Relaxed structures from a DFT study of H2O adsorbed on bare amorphous InGaZnO4

They can include metastable forms and reference structures, such as a clean host or a free molecule. Learned potentials proposed many of the starting structures, and made any amorphous part.

A slab (Ga12H8In12O52Zn12), relaxed in r2SCAN+rVV10 with the first 49 atoms held:
96
Lattice="10.829 0 0 0.3179 10.7511 0 0 0 28" pbc="T T F"
H 6.159 1.301 5.038
H 9.985 6.903 5
O 6.706 1.677 5.732
H 1.831 8.44 5.737
O 10.09 6.826 5.95
H 6.772 5.285 6.134
O 8.868 9.608 6.05
O 2.513 8.651 6.381
H 3.297 10.146 6.561
Zn 3.717 7.121 6.902
Zn 6.086 3.032 7.03
O 6.423 4.947 6.963
O 2.601 5.678 7.016
In 7.698 0.346 7.124
Zn 0.766 6.134 7.088
Ga 9.493 8.29 7.071
O 3.888 10.652 7.162
O 5.386 7.717 7.442
O 4.489 2.702 8.114
O 0.259 7.92 8.051
O 1.716 3.176 8.243
Zn 1.709 9.127 8.236
Ga 4.83 9.322 8.173
O 7.258 2.042 8.269
In 2.622 1.39 8.402
H 9.552 5.044 8.396
O 10.501 5.272 8.447
O 8.415 7.617 8.45
O 6.345 10.305 8.376
In 3.377 4.463 8.578
In 6.727 6.307 8.645
O 9.246 10.389 8.787
O 0.994 0.127 8.881
O 3.435 8.629 9.243
In 5.629 1.426 9.6
O 8.09 4.944 9.619
O 4.987 5.459 9.582
Ga 10.218 0.599 9.681
O 9.913 2.411 9.734
Zn 8.079 2.971 9.749
In 10.23 7.105 9.838
In 7.68 9.351 9.783
In 0.573 3.853 9.89
O 3.678 0.929 10.12
O 2.184 5.177 10.183
Zn 4.381 7.154 10.381
O 6.287 7.765 10.385
O 6.467 2.804 10.964
Zn 2.419 8.977 10.968
O 6.556 0.067 10.996
O 0.609 8.425 10.973
O 10.429 5.525 11.191
O 8.83 8.3 11.192
Zn 5.684 4.549 11.287
O 1.504 2.463 11.428
Ga 8.698 4.986 11.422
O 9.991 0.298 11.523
Ga 2.935 1.269 11.801
O 3.238 7.313 11.921
Ga 7.112 7.487 12.102
Ga 10.219 9.268 12.076
In 2.37 5.388 12.228
O 7.145 5.642 12.152
O 9.034 3.418 12.326
O 2.89 10.255 12.29
In 10.657 2.018 12.65
O 4.26 4.567 12.606
In 6.439 1.2 12.659
O 4.375 1.686 12.89
O 5.799 8.351 13.271
Zn 3.901 8.486 13.353
O 8.339 7.761 13.544
O 1.223 4.707 13.819
O 10.701 9.583 13.847
O 6.555 2.911 13.939
Ga 4.711 3.284 13.851
O 1.387 1.494 14.025
Zn 1.893 10.403 14.001
Ga 8.298 3.39 14.058
O 7.539 10.649 14.149
O 9.405 1.951 14.409
Ga 7.095 8.924 14.455
Zn 9.084 0.115 14.735
O 2.546 8.745 14.689
Zn 0.835 8.088 14.832
O 8.867 4.96 14.879
Ga 8.662 6.824 15.091
In 1.971 3.073 15.226
Ga 10.777 5.033 15.183
O 3.921 3.325 15.441
O 10.493 6.844 15.495
O 7.653 8.073 16.017
O 0.52 3.848 16.377
H 8.684 9.145 16.474
O 9.386 9.901 16.519
H 9.215 10.419 17.311

A slab (Ga12H8In12O52Zn12), relaxed in r2SCAN+rVV10 with the first 49 atoms held:
96
Lattice="10.829 0 0 0.3179 10.7511 0 0 0 28" pbc="T T F"
H 6.159 1.301 5.038
H 9.985 6.903 5
O 6.706 1.677 5.732
H 1.831 8.44 5.737
O 10.09 6.826 5.95
H 6.772 5.285 6.134
O 8.868 9.608 6.05
O 2.513 8.651 6.381
H 3.297 10.146 6.561
Zn 3.717 7.121 6.902
Zn 6.086 3.032 7.03
O 6.423 4.947 6.963
O 2.601 5.678 7.016
In 7.698 0.346 7.124
Zn 0.766 6.134 7.088
Ga 9.493 8.29 7.071
O 3.888 10.652 7.162
O 5.386 7.717 7.442
O 4.489 2.702 8.114
O 0.259 7.92 8.051
O 1.716 3.176 8.243
Zn 1.709 9.127 8.236
Ga 4.83 9.322 8.173
O 7.258 2.042 8.269
In 2.622 1.39 8.402
H 9.552 5.044 8.396
O 10.501 5.272 8.447
O 8.415 7.617 8.45
O 6.345 10.305 8.376
In 3.377 4.463 8.578
In 6.727 6.307 8.645
O 9.246 10.389 8.787
O 0.994 0.127 8.881
O 3.435 8.629 9.243
In 5.629 1.426 9.6
O 8.09 4.944 9.619
O 4.987 5.459 9.582
Ga 10.218 0.599 9.681
O 9.913 2.411 9.734
Zn 8.079 2.971 9.749
In 10.23 7.105 9.838
In 7.68 9.351 9.783
In 0.573 3.853 9.89
O 3.678 0.929 10.12
O 2.184 5.177 10.183
Zn 4.381 7.154 10.381
O 6.287 7.765 10.385
O 6.467 2.804 10.964
Zn 2.419 8.977 10.968
O 6.53 0.061 11.015
O 0.614 8.408 10.996
Zn 5.714 4.569 11.236
O 10.414 5.528 11.205
O 8.838 8.291 11.152
O 1.502 2.32 11.301
Ga 8.68 5.001 11.418
O 9.96 0.298 11.538
Ga 2.928 1.218 11.785
O 3.262 7.348 11.92
Ga 7.136 7.52 12.114
Ga 10.204 9.239 12.089
O 8.904 3.365 12.243
O 7.142 5.666 12.165
In 2.359 5.432 12.257
O 2.934 10.216 12.305
O 4.261 4.59 12.515
In 10.654 2.146 12.57
In 6.375 1.191 12.675
O 4.303 1.718 12.966
O 5.867 8.414 13.262
Zn 3.97 8.527 13.348
O 0.843 4.083 13.354
O 8.422 7.829 13.506
Ga 4.731 3.379 13.792
O 10.68 9.57 13.859
Zn 1.768 10.231 13.921
O 1.221 1.32 13.996
O 6.52 2.915 13.976
Ga 8.262 3.436 14.005
O 7.557 10.676 14.182
Zn 9.13 0.204 14.365
O 2.125 5.983 14.416
O 9.418 2.064 14.469
Ga 7.158 8.913 14.507
O 8.959 4.992 14.726
Ga 10.903 5.082 14.737
O 2.756 8.874 14.81
In 1.99 2.908 14.877
H 2.889 5.586 14.877
Zn 1.329 7.764 14.998
Ga 8.759 6.868 15.06
O 3.752 3.695 15.279
O 10.609 6.806 15.347
O 7.6 7.924 15.981
H 10.585 3.211 16.148
O 0.51 3.824 16.117

A slab (Ga12H8In12O52Zn12), relaxed in r2SCAN+rVV10 with the first 49 atoms held:
96
Lattice="10.829 0 0 0.3179 10.7511 0 0 0 28" pbc="T T F"
H 6.159 1.301 5.038
H 9.985 6.903 5
O 6.706 1.677 5.732
H 1.831 8.44 5.737
O 10.09 6.826 5.95
H 6.772 5.285 6.134
O 8.868 9.608 6.05
O 2.513 8.651 6.381
H 3.297 10.146 6.561
Zn 3.717 7.121 6.902
Zn 6.086 3.032 7.03
O 6.423 4.947 6.963
O 2.601 5.678 7.016
In 7.698 0.346 7.124
Zn 0.766 6.134 7.088
Ga 9.493 8.29 7.071
O 3.888 10.652 7.162
O 5.386 7.717 7.442
O 4.489 2.702 8.114
O 0.259 7.92 8.051
O 1.716 3.176 8.243
Zn 1.709 9.127 8.236
Ga 4.83 9.322 8.173
O 7.258 2.042 8.269
In 2.622 1.39 8.402
H 9.552 5.044 8.396
O 10.501 5.272 8.447
O 8.415 7.617 8.45
O 6.345 10.305 8.376
In 3.377 4.463 8.578
In 6.727 6.307 8.645
O 9.246 10.389 8.787
O 0.994 0.127 8.881
O 3.435 8.629 9.243
In 5.629 1.426 9.6
O 8.09 4.944 9.619
O 4.987 5.459 9.582
Ga 10.218 0.599 9.681
O 9.913 2.411 9.734
Zn 8.079 2.971 9.749
In 10.23 7.105 9.838
In 7.68 9.351 9.783
In 0.573 3.853 9.89
O 3.678 0.929 10.12
O 2.184 5.177 10.183
Zn 4.381 7.154 10.381
O 6.287 7.765 10.385
O 6.467 2.804 10.964
Zn 2.419 8.977 10.968
O 0.603 8.464 10.895
O 6.554 0.056 11.017
O 10.426 5.534 11.196
O 8.812 8.29 11.217
Zn 5.683 4.546 11.287
O 1.506 2.447 11.408
Ga 8.698 4.984 11.421
O 9.956 0.318 11.499
Ga 2.939 1.26 11.81
O 3.243 7.318 11.937
Ga 10.23 9.282 12.028
Ga 7.076 7.486 12.103
In 2.373 5.395 12.232
O 7.149 5.647 12.162
O 9.031 3.411 12.314
O 2.901 10.242 12.291
In 10.661 2.006 12.637
O 4.267 4.57 12.609
In 6.466 1.208 12.668
O 4.394 1.683 12.884
O 5.749 8.344 13.322
Zn 3.802 8.454 13.452
O 8.273 7.775 13.587
O 10.707 9.62 13.748
Ga 4.718 3.28 13.848
O 1.227 4.665 13.796
O 6.567 2.915 13.94
O 1.41 1.486 13.988
Zn 1.866 10.38 13.972
Ga 8.319 3.37 14.054
O 7.575 10.683 14.238
O 9.417 1.936 14.397
Ga 7.074 8.98 14.417
Zn 9.172 0.103 14.823
O 2.463 8.772 14.797
O 8.903 4.934 14.867
Ga 8.726 6.771 15.019
In 1.98 3.045 15.209
Ga 10.847 5.059 15.186
Zn 0.618 8.466 15.249
O 3.929 3.319 15.437
O 10.491 6.843 15.51
O 7.617 8.015 16.041
O 10.058 9.657 16.283
O 0.564 3.861 16.379
H 8.252 8.568 16.539
H 10.292 10.07 17.12
